Relaxed structures: Cmcm SrSn(010) on P42/mnm MoO2(100)

3 cells of SrSn(010) on 5 of MoO2(100), with [100] along [010]; the film is strained by +0.2% and −3.1% in the plane and +0.8% along its normal. The learned potential PET-MAD placed the film on the substrate, for up to three pairs of terminations. DFT then relaxed up to 6 Å on each side of the interface, with the rest of the substrate held and the rest of the film rigid, and the same atoms of each slab alone.

The strained slab of Cmcm SrSn(010) alone (12 Sn and 12 Sr atoms), relaxed in r2SCAN+rVV10:
24
Lattice="0 4.912 0 -13.5285 0 0 0 0 22.4" pbc="T T F"
Sr -12.654 4.587 6.611
Sr -8.145 4.587 6.611
Sr -3.635 4.587 6.611
Sn -10.401 2.128 7.168
Sn -5.891 2.128 7.168
Sn -1.382 2.128 7.168
Sn -12.655 2.13 9.112
Sn -8.146 2.13 9.112
Sn -3.636 2.13 9.112
Sr -10.402 4.585 9.845
Sr -5.892 4.585 9.845
Sr -1.383 4.585 9.845
Sr -12.656 2.129 12.561
Sr -8.147 2.129 12.561
Sr -3.637 2.129 12.561
Sn -10.401 4.587 13.295
Sn -5.891 4.587 13.295
Sn -1.382 4.587 13.295
Sn -12.654 4.579 15.237
Sn -8.144 4.579 15.237
Sn -3.635 4.579 15.237
Sr -10.398 2.128 15.789
Sr -5.888 2.128 15.789
Sr -1.379 2.128 15.789
